Relaxed crystal structures

VNi2Ir (P4/mmm), relaxed in r2SCAN:
{"group": "P4/mmm", "cell": {"a": 3.589, "c": 3.709}, "sites": [["V", "1a", 0, 0, 0], ["Ni", "2e", 0, 0.5, 0.5], ["Ir", "1c", 0.5, 0.5, 0]]}

VNi2Ir (I4/mmm), relaxed in r2SCAN:
{"group": "I4/mmm", "cell": {"a": 3.567, "c": 7.554}, "sites": [["V", "2a", 0, 0, 0], ["Ir", "2b", 0, 0, 0.5], ["Ni", "4d", 0, 0.5, 0.25]]}

VNi2Pt (I4/mmm), relaxed in r2SCAN:
{"group": "I4/mmm", "cell": {"a": 3.645, "c": 7.371}, "sites": [["V", "2a", 0, 0, 0], ["Pt", "2b", 0, 0, 0.5], ["Ni", "4d", 0, 0.5, 0.25]]}

VNi2Pt (P4/mmm), relaxed in r2SCAN:
{"group": "P4/mmm", "cell": {"a": 3.664, "c": 3.675}, "sites": [["V", "1a", 0, 0, 0], ["Ni", "2e", 0, 0.5, 0.5], ["Pt", "1c", 0.5, 0.5, 0]]}

V4CrRu (P3m1), relaxed in r2SCAN:
{"group": "P3m1", "cell": {"a": 4.181, "c": 5.087}, "sites": [["Ru", "1a", 0, 0, 0], ["V", "1c", "2/3", "1/3", 0.1718], ["Cr", "1b", "1/3", "2/3", 0.3408], ["V", "1a", 0, 0, 0.4976], ["V", "1c", "2/3", "1/3", 0.6613], ["V", "1b", "1/3", "2/3", 0.8312]]}
